Relaxed structures from a DFT study of an adlayer of Me-amd on Si-terminated MnP-type RhSi(011) (axes b < a < c)

They can include metastable forms and reference structures, such as a clean host or a free molecule. Learned potentials proposed many of the starting structures, and made any amorphous part.

A slab (C20H45N10Rh48Si48), relaxed in rev-vdW-DF2 with the first 48 atoms held:
171
Lattice="13.2151 0 0 -5.5688 11.9845 0 0 0 27.5" pbc="T T F"
Si 12.645 1.027 6
Si 5.431 1.414 6
Si 7.949 4.023 6
Si 0.735 4.41 6
Si 3.253 7.019 6
Si 9.255 7.406 6
Si -1.443 10.016 6
Si 4.559 10.403 6
Rh 10.353 0.718 6.726
Rh 1.421 2.201 6.726
Rh 5.657 3.714 6.726
Rh 9.94 5.197 6.726
Rh 0.961 6.71 6.726
Rh 5.244 8.194 6.726
Rh -3.735 9.707 6.726
Rh 0.548 11.19 6.726
Rh 3.475 0.243 6.992
Rh 7.711 1.756 6.992
Rh -1.221 3.239 6.992
Rh 3.015 4.752 6.992
Rh 7.298 6.235 6.992
Rh -1.681 7.748 6.992
Rh 2.602 9.231 6.992
Rh 6.838 10.744 6.992
Si 3.701 2.543 7.718
Si 9.702 2.93 7.718
Si -0.995 5.539 7.718
Si 5.006 5.926 7.718
Si 7.524 8.535 7.718
Si 0.31 8.922 7.718
Si 2.828 11.531 7.718
Si -4.386 11.918 7.718
Si 0.161 2.173 8.795
Si 6.162 2.559 8.795
Si 8.68 5.169 8.795
Si 1.466 5.556 8.795
Si 3.984 8.165 8.795
Si -3.23 8.552 8.795
Si -0.712 11.161 8.795
Si 5.289 11.548 8.795
Rh 6.848 0.35 9.521
Rh 11.084 1.863 9.521
Rh 2.152 3.346 9.521
Rh 6.388 4.859 9.521
Rh -2.544 6.343 9.521
Rh 1.692 7.856 9.521
Rh 5.975 9.339 9.521
Rh -3.004 10.852 9.521
Rh 4.229 1.402 9.73
Rh 8.422 2.903 9.728
Rh -0.448 4.41 9.699
Rh 3.724 5.907 9.696
Rh 8.081 7.406 9.699
Rh -0.976 8.894 9.719
Rh 3.377 10.403 9.689
Rh 7.571 11.921 9.787
Si 10.469 4.08 10.379
Si 5.779 7.08 10.362
Si 1.066 10.086 10.378
Si 9.117 0.703 10.549
Si 1.925 1.082 10.529
Si 4.414 3.698 10.501
Si -0.309 6.707 10.532
Si 8.227 9.685 10.579
Si 5.628 0.474 11.727
Si 11.68 0.744 11.734
Si 0.953 3.426 11.685
Si 6.929 3.761 11.711
Si 9.493 6.456 11.706
Si 2.211 6.785 11.688
Si 4.802 9.488 11.702
Si -2.495 9.729 11.681
Rh -1.377 3.127 12.075
Rh 7.138 6.149 12.071
Rh 2.46 9.174 12.069
Rh 3.315 0.169 12.231
Rh 3.016 4.588 12.226
Rh 7.696 1.54 12.316
Rh 9.187 4.15 12.303
Rh 4.465 7.139 12.254
Rh -1.679 7.518 12.347
Rh -0.235 10.112 12.293
Rh 6.834 10.516 12.376
Rh 0.313 5.621 12.513
Rh 0.701 1.102 12.622
Rh 4.989 2.672 12.553
Rh 8.791 8.571 12.645
Rh 4.135 11.658 12.589
Si 9.957 2.113 13.238
Si 2.664 2.374 13.241
Si -1.993 5.117 13.228
Si 5.257 5.094 13.169
Si 0.578 8.075 13.202
Si 6.439 8.166 13.186
Si 1.772 11.161 13.198
Si -4.081 10.874 13.291
H 8.629 6.191 14.644
H 11.735 0.203 14.667
N 0.292 1.302 14.793
H 1.88 6.413 14.844
N 9.064 8.227 14.798
N 1.224 8.394 14.95
H 5.314 9.858 14.929
N 2.156 2.668 14.985
H 6.19 3.41 15.02
N 5.747 5.446 14.954
N 5.795 7.829 14.952
N -3.611 10.48 15.021
N 1.219 10.778 14.986
H 3.154 0.201 15.082
H 6.409 0.84 15.112
N 10.017 2.596 15.068
H 3.534 4.208 15.141
N -2.002 4.671 15.061
H 8.701 1.01 15.188
H -0.893 6.425 15.234
C 12.464 0.514 15.43
C 8.891 6.926 15.42
C 1.101 2.012 15.543
C 5.733 6.645 15.588
C 1.822 7.217 15.597
C -3.796 9.235 15.554
C 1.257 9.578 15.603
C 10.643 3.619 15.687
C 6.229 4.278 15.7
C 5.472 9.064 15.677
C 2.908 3.604 15.808
C -2.757 11.396 15.768
C 0.869 11.955 15.787
C 9.22 1.677 15.885
C -1.153 5.56 15.862
H 9.81 6.594 15.922
H 2.848 7.431 15.937
H 7.315 11.576 15.875
H 7.282 4.418 16.004
H -1.862 10.87 16.138
H 11.929 1.076 16.211
H -0.215 5.056 16.153
H 8.087 6.934 16.177
H -0.128 11.847 16.238
H 4.548 8.964 16.268
H 6.299 9.386 16.337
H 2.244 4.295 16.357
H 1.229 6.843 16.448
H 8.466 2.211 16.486
H 3.56 3.093 16.541
H 7.164 0.169 16.592
H 9.837 1.046 16.55
H 5.623 4.048 16.591
H -3.269 11.861 16.63
H -1.652 5.933 16.771
C 0.941 2.124 17.046
C -3.549 9.047 17.035
C 5.643 6.612 17.099
C 1.34 9.579 17.112
C 10.687 3.621 17.202
H -2.537 8.641 17.212
H 0.527 3.107 17.325
H 0.282 1.35 17.45
H 4.719 6.1 17.418
H 1.917 2.041 17.544
H 6.484 6.044 17.525
H 5.659 7.611 17.542
H 8.952 8.328 17.457
H 1.36 8.569 17.528
H 0.468 10.102 17.538
H 2.235 10.12 17.46
H 10.389 2.664 17.633
H -1.521 3.853 17.568
H 10.013 4.399 17.602
H -3.636 9.988 17.589

A slab (C20H45N10Rh48Si48), relaxed in rev-vdW-DF2 with the first 48 atoms held:
171
Lattice="13.2151 0 0 -5.5688 11.9845 0 0 0 27.5" pbc="T T F"
Si 12.645 1.027 6
Si 5.431 1.414 6
Si 7.949 4.023 6
Si 0.735 4.41 6
Si 3.253 7.019 6
Si 9.255 7.406 6
Si -1.443 10.016 6
Si 4.559 10.403 6
Rh 10.353 0.718 6.726
Rh 1.421 2.201 6.726
Rh 5.657 3.714 6.726
Rh 9.94 5.197 6.726
Rh 0.961 6.71 6.726
Rh 5.244 8.194 6.726
Rh -3.735 9.707 6.726
Rh 0.548 11.19 6.726
Rh 3.475 0.243 6.992
Rh 7.711 1.756 6.992
Rh -1.221 3.239 6.992
Rh 3.015 4.752 6.992
Rh 7.298 6.235 6.992
Rh -1.681 7.748 6.992
Rh 2.602 9.231 6.992
Rh 6.838 10.744 6.992
Si 3.701 2.543 7.718
Si 9.702 2.93 7.718
Si -0.995 5.539 7.718
Si 5.006 5.926 7.718
Si 7.524 8.535 7.718
Si 0.31 8.922 7.718
Si 2.828 11.531 7.718
Si -4.386 11.918 7.718
Si 0.161 2.173 8.795
Si 6.162 2.559 8.795
Si 8.68 5.169 8.795
Si 1.466 5.556 8.795
Si 3.984 8.165 8.795
Si -3.23 8.552 8.795
Si -0.712 11.161 8.795
Si 5.289 11.548 8.795
Rh 6.848 0.35 9.521
Rh 11.084 1.863 9.521
Rh 2.152 3.346 9.521
Rh 6.388 4.859 9.521
Rh -2.544 6.343 9.521
Rh 1.692 7.856 9.521
Rh 5.975 9.339 9.521
Rh -3.004 10.852 9.521
Rh 4.229 1.397 9.749
Rh 8.445 2.939 9.727
Rh -0.479 4.363 9.686
Rh 3.727 5.905 9.695
Rh 8.083 7.407 9.701
Rh -0.948 8.963 9.73
Rh 3.345 10.373 9.73
Rh 7.581 11.917 9.777
Si 9.106 0.707 10.433
Si -0.293 6.734 10.359
Si 5.781 7.08 10.369
Si 1.951 1.048 10.54
Si 4.439 3.696 10.504
Si 10.438 4.094 10.499
Si 1.04 10.081 10.547
Si 8.257 9.682 10.574
Si 0.963 3.322 11.637
Si 5.597 0.42 11.729
Si 11.7 0.723 11.652
Si 6.99 3.816 11.738
Si 9.478 6.46 11.706
Si 2.228 6.77 11.666
Si 4.746 9.407 11.693
Si -2.448 9.797 11.73
Rh 7.15 6.172 12.089
Rh -1.671 7.555 12.122
Rh 7.688 1.588 12.182
Rh -1.401 3.137 12.201
Rh 3.016 4.558 12.203
Rh 0.308 5.5 12.214
Rh 2.417 9.101 12.248
Rh 3.293 0.168 12.315
Rh 4.463 7.09 12.266
Rh 6.79 10.487 12.312
Rh 4.1 11.59 12.44
Rh 5.01 2.663 12.545
Rh 0.657 1.102 12.604
Rh 9.272 4.221 12.556
Rh 8.806 8.606 12.647
Rh -0.162 10.09 12.637
Si 9.89 1.948 12.933
Si 2.669 2.355 13.243
Si 5.276 5.063 13.181
Si -1.822 5.405 13.206
Si 0.447 7.751 13.168
Si 6.429 8.166 13.191
Si 1.837 11.304 13.206
Si -4.186 10.898 13.339
H 11.644 0.273 14.537
N 0.076 1.547 14.679
H 8.893 6.211 14.662
H -1.86 8.752 14.823
H 5.078 9.809 14.837
N 2.05 2.747 14.936
N 0.528 7.094 14.932
N 5.722 7.824 14.937
N 8.868 8.287 14.852
N -0.336 10.175 14.867
N 5.724 5.438 14.973
N -1.339 5.57 15.037
H 2.198 8.34 14.984
N 1.556 11.507 14.996
H 6.196 3.407 15.082
N -4.109 10.581 15.149
H 8.861 0.65 15.156
H 3.711 3.955 15.172
C 12.118 0.926 15.282
H 10.271 4.257 15.263
C 0.873 2.275 15.43
H 2.427 0.402 15.506
C 8.878 6.973 15.456
H 11.368 1.669 15.609
C -0.314 6.26 15.59
C 5.667 6.646 15.587
C 5.278 9.052 15.613
C -4.313 9.326 15.649
C -1.31 9.349 15.561
C 0.51 10.87 15.591
C 6.198 4.285 15.749
C 1.669 7.656 15.669
C 8.05 0.301 15.808
C 2.864 3.613 15.776
C -2.123 4.652 15.881
H 2.383 6.868 15.965
H 7.237 4.443 16.091
H 2.313 4.514 16.097
H 7.995 6.774 16.088
H 9.773 6.853 16.089
H -2.018 9.958 16.121
C -3.668 11.611 16.077
H 12.378 0.292 16.152
H 7.57 1.194 16.25
H -1.523 3.795 16.214
H 4.347 8.892 16.178
H -0.833 8.667 16.283
H 6.053 9.462 16.285
H 1.066 0.073 16.635
H 5.564 4.056 16.622
H 1.364 8.222 16.567
H 2.93 11.686 16.62
H 3.251 3.094 16.672
H 10.647 5.147 16.758
H -2.959 11.224 16.828
C 0.595 2.552 16.891
H 0.595 3.629 17.093
C -0.08 6.139 17.08
C 5.52 6.638 17.095
C 8.76 9.168 17.148
C 0.387 11.002 17.092
H -0.36 2.135 17.22
H 0.969 5.894 17.299
H 5.989 0.078 17.38
H 4.575 6.15 17.387
H 8.086 8.336 17.384
H 1.394 2.12 17.515
H 5.537 7.645 17.52
H -0.546 10.573 17.468
H -0.713 5.389 17.555
H 6.332 6.061 17.561
H -0.281 7.108 17.569
H -3.484 8.938 17.62
H 8.368 10.079 17.617
H 1.227 10.505 17.605

A slab (C20H45N10Rh48Si48), relaxed in rev-vdW-DF2 with the first 48 atoms held:
171
Lattice="13.2151 0 0 -5.5688 11.9845 0 0 0 27.5" pbc="T T F"
Si 12.645 1.027 6
Si 5.431 1.414 6
Si 7.949 4.023 6
Si 0.735 4.41 6
Si 3.253 7.019 6
Si 9.255 7.406 6
Si -1.443 10.016 6
Si 4.559 10.403 6
Rh 10.353 0.718 6.726
Rh 1.421 2.201 6.726
Rh 5.657 3.714 6.726
Rh 9.94 5.197 6.726
Rh 0.961 6.71 6.726
Rh 5.244 8.194 6.726
Rh -3.735 9.707 6.726
Rh 0.548 11.19 6.726
Rh 3.475 0.243 6.992
Rh 7.711 1.756 6.992
Rh -1.221 3.239 6.992
Rh 3.015 4.752 6.992
Rh 7.298 6.235 6.992
Rh -1.681 7.748 6.992
Rh 2.602 9.231 6.992
Rh 6.838 10.744 6.992
Si 3.701 2.543 7.718
Si 9.702 2.93 7.718
Si -0.995 5.539 7.718
Si 5.006 5.926 7.718
Si 7.524 8.535 7.718
Si 0.31 8.922 7.718
Si 2.828 11.531 7.718
Si -4.386 11.918 7.718
Si 0.161 2.173 8.795
Si 6.162 2.559 8.795
Si 8.68 5.169 8.795
Si 1.466 5.556 8.795
Si 3.984 8.165 8.795
Si -3.23 8.552 8.795
Si -0.712 11.161 8.795
Si 5.289 11.548 8.795
Rh 6.848 0.35 9.521
Rh 11.084 1.863 9.521
Rh 2.152 3.346 9.521
Rh 6.388 4.859 9.521
Rh -2.544 6.343 9.521
Rh 1.692 7.856 9.521
Rh 5.975 9.339 9.521
Rh -3.004 10.852 9.521
Rh 4.229 1.397 9.748
Rh 8.445 2.939 9.727
Rh -0.479 4.363 9.686
Rh 3.727 5.905 9.695
Rh 8.083 7.407 9.701
Rh -0.948 8.963 9.73
Rh 3.345 10.373 9.73
Rh 7.581 11.917 9.777
Si 9.106 0.707 10.433
Si -0.293 6.734 10.359
Si 5.781 7.08 10.369
Si 1.951 1.048 10.539
Si 4.439 3.695 10.503
Si 10.438 4.095 10.499
Si 1.04 10.081 10.547
Si 8.257 9.682 10.574
Si 0.962 3.322 11.636
Si 5.597 0.42 11.728
Si 11.699 0.722 11.652
Si 6.99 3.815 11.738
Si 9.478 6.46 11.706
Si 2.227 6.77 11.666
Si 4.746 9.407 11.692
Si -2.448 9.797 11.73
Rh 7.149 6.172 12.089
Rh -1.671 7.555 12.122
Rh 7.688 1.587 12.182
Rh -1.402 3.136 12.2
Rh 3.016 4.558 12.202
Rh 0.307 5.5 12.214
Rh 2.417 9.101 12.249
Rh 3.293 0.168 12.315
Rh 4.462 7.09 12.265
Rh 6.79 10.487 12.312
Rh 4.099 11.59 12.44
Rh 5.009 2.663 12.545
Rh 0.656 1.101 12.603
Rh 9.272 4.221 12.556
Rh 8.806 8.606 12.647
Rh -0.162 10.089 12.637
Si 9.889 1.948 12.933
Si 2.668 2.354 13.242
Si 5.276 5.062 13.18
Si -1.822 5.404 13.206
Si 0.447 7.75 13.168
Si 6.428 8.166 13.191
Si 1.835 11.303 13.207
Si -4.186 10.898 13.339
H 11.641 0.273 14.535
N 0.074 1.545 14.678
H 8.891 6.211 14.663
H -1.863 8.749 14.822
H 5.067 9.805 14.835
N 2.048 2.747 14.935
N 0.53 7.09 14.931
N 5.72 7.824 14.935
N 8.869 8.288 14.852
N -0.337 10.17 14.868
N 5.722 5.438 14.973
N -1.339 5.569 15.037
H 2.209 8.326 14.98
N 1.554 11.504 14.998
H 6.191 3.406 15.082
N -4.107 10.581 15.148
H 8.851 0.66 15.156
H 3.702 3.964 15.168
C 12.119 0.922 15.282
H 10.272 4.255 15.263
C 0.871 2.273 15.429
H 2.43 0.402 15.503
C 8.877 6.973 15.457
H 11.37 1.664 15.616
C -0.312 6.257 15.589
C 5.666 6.646 15.587
C 5.277 9.052 15.612
C -4.313 9.327 15.649
C -1.31 9.344 15.561
C 0.51 10.864 15.592
C 6.195 4.284 15.749
C 1.674 7.648 15.667
C 8.046 0.302 15.81
C 2.86 3.615 15.774
C -2.122 4.651 15.881
H 2.382 6.856 15.966
H 12.381 0.282 16.147
H 7.234 4.44 16.09
H 2.305 4.51 16.102
H 7.995 6.776 16.09
H 9.773 6.854 16.089
H -2.017 9.952 16.124
C -3.664 11.611 16.076
H -1.522 3.795 16.215
H 4.351 8.89 16.185
H 7.56 1.188 16.258
H -0.834 8.659 16.28
H 6.055 9.468 16.276
H 1.07 0.074 16.634
H 5.561 4.057 16.622
H 1.372 8.218 16.563
H 2.933 11.685 16.617
H 3.254 3.093 16.666
H 10.646 5.146 16.758
H -2.955 11.224 16.825
C 0.594 2.549 16.89
H 0.582 3.626 17.092
C -0.076 6.137 17.079
C 5.521 6.641 17.094
C 8.758 9.171 17.148
C 0.39 10.99 17.094
H -0.357 2.121 17.221
H 0.969 5.868 17.294
H 5.982 0.067 17.385
H 4.568 6.167 17.389
H 8.086 8.337 17.384
H 1.398 2.126 17.512
H 5.554 7.647 17.52
H -0.536 10.55 17.473
H -0.724 5.404 17.56
H 6.324 6.051 17.559
H -0.25 7.112 17.565
H -3.486 8.945 17.623
H 8.361 10.081 17.614
H 1.238 10.502 17.602

A slab (C24H54N12Rh48Si48), relaxed in rev-vdW-DF2 with the first 48 atoms held:
186
Lattice="13.2151 0 0 -5.5688 11.9845 0 0 0 27.5" pbc="T T F"
Si 12.645 1.027 6
Si 5.431 1.414 6
Si 7.949 4.023 6
Si 0.735 4.41 6
Si 3.253 7.019 6
Si 9.255 7.406 6
Si -1.443 10.016 6
Si 4.559 10.403 6
Rh 10.353 0.718 6.726
Rh 1.421 2.201 6.726
Rh 5.657 3.714 6.726
Rh 9.94 5.197 6.726
Rh 0.961 6.71 6.726
Rh 5.244 8.194 6.726
Rh -3.735 9.707 6.726
Rh 0.548 11.19 6.726
Rh 3.475 0.243 6.992
Rh 7.711 1.756 6.992
Rh -1.221 3.239 6.992
Rh 3.015 4.752 6.992
Rh 7.298 6.235 6.992
Rh -1.681 7.748 6.992
Rh 2.602 9.231 6.992
Rh 6.838 10.744 6.992
Si 3.701 2.543 7.718
Si 9.702 2.93 7.718
Si -0.995 5.539 7.718
Si 5.006 5.926 7.718
Si 7.524 8.535 7.718
Si 0.31 8.922 7.718
Si 2.828 11.531 7.718
Si -4.386 11.918 7.718
Si 0.161 2.173 8.795
Si 6.162 2.559 8.795
Si 8.68 5.169 8.795
Si 1.466 5.556 8.795
Si 3.984 8.165 8.795
Si -3.23 8.552 8.795
Si -0.712 11.161 8.795
Si 5.289 11.548 8.795
Rh 6.848 0.35 9.521
Rh 11.084 1.863 9.521
Rh 2.152 3.346 9.521
Rh 6.388 4.859 9.521
Rh -2.544 6.343 9.521
Rh 1.692 7.856 9.521
Rh 5.975 9.339 9.521
Rh -3.004 10.852 9.521
Rh 4.23 1.408 9.682
Rh 8.441 2.933 9.691
Rh 3.718 5.9 9.73
Rh 8.053 7.401 9.682
Rh -0.95 8.926 9.691
Rh 7.541 11.892 9.73
Rh -0.452 4.396 9.859
Rh 3.371 10.388 9.859
Si 1.917 1.105 10.385
Si 5.74 7.097 10.385
Si 9.138 0.714 10.485
Si 4.385 3.707 10.531
Si 10.475 4.057 10.464
Si -0.254 6.707 10.485
Si 8.209 9.7 10.531
Si 1.083 10.049 10.464
Si 5.603 0.513 11.632
Si 9.426 6.505 11.632
Si 11.607 0.73 11.693
Si 6.911 3.81 11.673
Si 2.215 6.722 11.693
Si -2.481 9.803 11.673
Si 0.935 3.435 11.762
Si 4.758 9.427 11.762
Rh 3.312 0.165 12.046
Rh 7.135 6.157 12.046
Rh 7.659 1.622 12.094
Rh -1.733 7.614 12.094
Rh 0.665 1.114 12.349
Rh 9.194 4.22 12.349
Rh 4.488 7.106 12.348
Rh -0.198 10.212 12.349
Rh 2.983 4.511 12.356
Rh 6.807 10.503 12.356
Rh 4.987 2.654 12.541
Rh 11.784 3.064 12.485
Rh 8.81 8.646 12.541
Rh 2.392 9.056 12.485
Rh 0.215 5.601 12.603
Rh 4.038 11.593 12.603
Si 9.717 2.021 13.099
Si 0.325 8.013 13.099
Si 5.299 5.047 13.222
Si -2.091 5.425 13.16
Si -4.093 11.039 13.221
Si 1.732 11.417 13.16
Si 2.719 2.076 13.283
Si 6.543 8.069 13.282
N 11.892 2.761 14.664
H 0.722 3.093 14.688
N 2.5 8.754 14.664
H 4.545 9.085 14.688
H 7.586 2.467 14.758
H 2.277 5.194 14.775
N 0.223 5.499 14.832
H -1.806 8.46 14.758
H 6.1 11.186 14.775
N 4.045 11.491 14.833
H 5.278 0.084 14.934
N 9.644 2.461 14.872
H 9.102 6.076 14.934
N 0.252 8.453 14.872
N 5.824 5.225 15.019
N -2.069 5.716 14.966
N -3.567 11.217 15.019
N 1.753 11.708 14.966
N 2.706 1.513 15.128
H 5.139 3.282 15.136
N 6.529 7.506 15.128
H -4.253 9.274 15.136
H 0.212 1.507 15.321
C -0.037 2.584 15.287
H 4.035 7.499 15.321
C 3.786 8.576 15.286
C 10.833 2.718 15.446
C 8.368 2.852 15.434
C 1.441 8.711 15.446
C -1.024 8.844 15.434
H 3.016 3.514 15.523
H 8.262 3.949 15.459
C 1.512 5.524 15.496
H 6.84 9.506 15.523
H -1.13 9.941 15.458
C 5.335 11.516 15.496
C -0.851 5.714 15.566
C 2.972 11.707 15.566
C 6.103 0.092 15.666
C 2.478 0.306 15.677
C 9.926 6.084 15.666
C 6.301 6.299 15.677
H 11.183 0.545 15.818
C 5.512 4.053 15.827
H 1.792 6.537 15.817
C -3.88 10.045 15.827
H 6.158 1.111 16.09
C 2.934 2.584 16.087
H -3.233 7.103 16.09
C 6.757 8.577 16.087
H 0 2.99 16.312
H 6.381 3.635 16.348
H 3.823 8.982 16.312
H -3.01 9.627 16.348
H 8.197 2.447 16.445
H 1.539 4.873 16.388
H -1.195 8.44 16.445
H 5.362 10.866 16.388
H 9.672 5.383 16.482
H 0.28 11.376 16.482
H 4.744 4.292 16.578
H -4.648 10.284 16.578
H 3.858 2.445 16.664
H 7.68 8.437 16.665
H 2.1 2.676 16.803
H 5.923 8.67 16.802
C 10.913 2.875 16.95
C 1.521 8.868 16.95
C -0.731 5.959 17.053
C 3.092 11.951 17.053
C 2.742 0.157 17.162
H 9.3 0.838 17.248
H -1.686 3.731 17.236
C 6.564 6.151 17.162
H -0.092 6.83 17.247
H 2.138 9.723 17.236
H 11.359 1.982 17.417
H 9.915 3.018 17.38
H 6.773 5.117 17.445
H 1.967 7.974 17.417
H 0.523 9.011 17.38
H -2.608 11.108 17.441
H 7.69 0.13 17.534
H 3.588 0.771 17.485
H -0.234 5.11 17.55
H -1.701 6.122 17.534
H 7.417 6.758 17.482
H 3.589 11.102 17.55
H 1.862 0.478 17.749
H 5.689 6.484 17.749

A slab (C24H54N12Rh48Si48), relaxed in rev-vdW-DF2 with the first 48 atoms held:
186
Lattice="13.2151 0 0 -5.5688 11.9845 0 0 0 27.5" pbc="T T F"
Si 12.645 1.027 6
Si 5.431 1.414 6
Si 7.949 4.023 6
Si 0.735 4.41 6
Si 3.253 7.019 6
Si 9.255 7.406 6
Si -1.443 10.016 6
Si 4.559 10.403 6
Rh 10.353 0.718 6.726
Rh 1.421 2.201 6.726
Rh 5.657 3.714 6.726
Rh 9.94 5.197 6.726
Rh 0.961 6.71 6.726
Rh 5.244 8.194 6.726
Rh -3.735 9.707 6.726
Rh 0.548 11.19 6.726
Rh 3.475 0.243 6.992
Rh 7.711 1.756 6.992
Rh -1.221 3.239 6.992
Rh 3.015 4.752 6.992
Rh 7.298 6.235 6.992
Rh -1.681 7.748 6.992
Rh 2.602 9.231 6.992
Rh 6.838 10.744 6.992
Si 3.701 2.543 7.718
Si 9.702 2.93 7.718
Si -0.995 5.539 7.718
Si 5.006 5.926 7.718
Si 7.524 8.535 7.718
Si 0.31 8.922 7.718
Si 2.828 11.531 7.718
Si -4.386 11.918 7.718
Si 0.161 2.173 8.795
Si 6.162 2.559 8.795
Si 8.68 5.169 8.795
Si 1.466 5.556 8.795
Si 3.984 8.165 8.795
Si -3.23 8.552 8.795
Si -0.712 11.161 8.795
Si 5.289 11.548 8.795
Rh 6.848 0.35 9.521
Rh 11.084 1.863 9.521
Rh 2.152 3.346 9.521
Rh 6.388 4.859 9.521
Rh -2.544 6.343 9.521
Rh 1.692 7.856 9.521
Rh 5.975 9.339 9.521
Rh -3.004 10.852 9.521
Rh 4.252 1.417 9.697
Rh 8.436 2.927 9.716
Rh 3.723 5.891 9.719
Rh 8.076 7.408 9.688
Rh 3.368 10.383 9.707
Rh 7.546 11.892 9.726
Rh -0.447 4.414 9.752
Rh -0.963 8.901 9.8
Si 1.944 1.092 10.374
Si 5.771 7.082 10.379
Si 9.121 0.704 10.5
Si 4.403 3.705 10.536
Si 10.484 4.056 10.461
Si 8.233 9.697 10.541
Si 1.098 10.067 10.465
Si -0.274 6.697 10.57
Si 2.245 6.71 11.64
Si 5.681 0.448 11.693
Si 11.593 0.773 11.724
Si 0.928 3.439 11.722
Si 6.953 3.79 11.708
Si 9.504 6.497 11.655
Si 4.795 9.422 11.734
Si -2.418 9.807 11.68
Rh 3.338 0.166 12.062
Rh 7.174 6.167 12.063
Rh 7.724 1.589 12.213
Rh 2.467 9.148 12.199
Rh 0.658 1.13 12.3
Rh -1.43 3.131 12.252
Rh 3.004 4.504 12.326
Rh 4.49 7.099 12.302
Rh 6.837 10.52 12.324
Rh 9.206 4.145 12.383
Rh -0.117 10.132 12.423
Rh 5.018 2.645 12.531
Rh -1.662 7.668 12.469
Rh 4.097 11.585 12.505
Rh 0.255 5.57 12.597
Rh 8.856 8.667 12.557
Si 2.686 2.127 13.23
Si 5.298 5.067 13.219
Si -2.089 5.356 13.192
Si 0.726 7.864 13.214
Si 6.515 8.128 13.225
Si -4.104 11.087 13.227
Si 9.874 1.949 13.317
Si 1.809 11.348 13.33
H 5.074 0.44 14.391
H -1.511 10.091 14.391
H 12.358 1.484 14.496
N -1.857 8.035 14.569
H 0.425 3.168 14.714
N 0.471 5.242 14.748
H 9.151 4.456 14.913
N -2.56 5.862 14.88
N 1.21 7.425 14.918
H 2.583 8.969 14.876
H 7.792 2.344 14.953
N 5.789 5.372 15.006
N 6.13 7.741 15.027
N -3.865 11.439 15.049
N 2.529 1.71 15.067
N 9.824 1.914 15.141
C -1.387 9.29 15.139
H 3.806 10.851 15.123
N 1.316 11.586 15.082
H 5.638 3.305 15.166
H 8.348 9.636 15.226
H 5.832 9.792 15.221
C 5.586 0.223 15.336
H 3.074 3.705 15.336
H -1.046 3.906 15.342
C 0.051 3.988 15.34
H 6.319 11.966 15.261
C -2.21 7.067 15.383
H -0.323 9.247 15.422
C 12.079 1.048 15.471
C 0.892 6.228 15.493
C 9.701 5.07 15.641
C 6.025 6.54 15.635
C 2.191 8.25 15.608
C 2.208 0.546 15.669
C 8.537 2.223 15.753
C 5.864 4.159 15.821
H 5.736 1.156 15.909
C 2.97 2.796 15.948
H 3.047 7.64 15.949
C 5.926 8.915 15.877
C -4.445 10.396 15.898
C 10.848 1.685 16.033
H -1.953 9.581 16.033
H -0.614 11.559 15.962
H 8.964 5.718 16.143
H -0.283 1.136 16.151
H 6.87 4.011 16.232
C 3.451 10.961 16.16
C 1.997 11.299 16.248
H 8.217 1.431 16.441
H 3.938 2.565 16.41
H 8.597 3.129 16.369
H 0.407 3.841 16.37
H 10.173 4.402 16.384
H 1.766 8.802 16.463
H 5.004 8.807 16.459
H -3.709 9.891 16.54
H 7.972 10.806 16.535
H 6.754 9.095 16.577
H 2.241 2.991 16.748
H 5.145 4.179 16.653
H 3.647 10.042 16.722
H 4.037 11.753 16.652
C -2.251 7.255 16.883
C 1.082 6.099 16.991
C 6.167 6.493 17.14
C 2.421 0.472 17.165
H 2.041 5.607 17.226
H -3.172 7.774 17.2
H -1.399 7.857 17.226
N 10.649 1.943 17.294
H 3.376 0.933 17.444
H 0.282 5.501 17.443
H 6.795 5.648 17.449
H -2.223 6.286 17.396
N 1.372 11.393 17.387
H 1.087 7.082 17.476
H 6.612 7.405 17.544
H -3.131 11.428 17.53
H 5.184 6.355 17.625
H 1.622 1.006 17.707
H -0.603 2.225 18.103
H 11.994 0.556 18.231
C 11.69 1.623 18.248
C 2.136 11.16 18.596
H 2.557 10.133 18.657
H 2.988 11.861 18.709
H 11.323 1.839 19.262
H 1.479 11.292 19.467
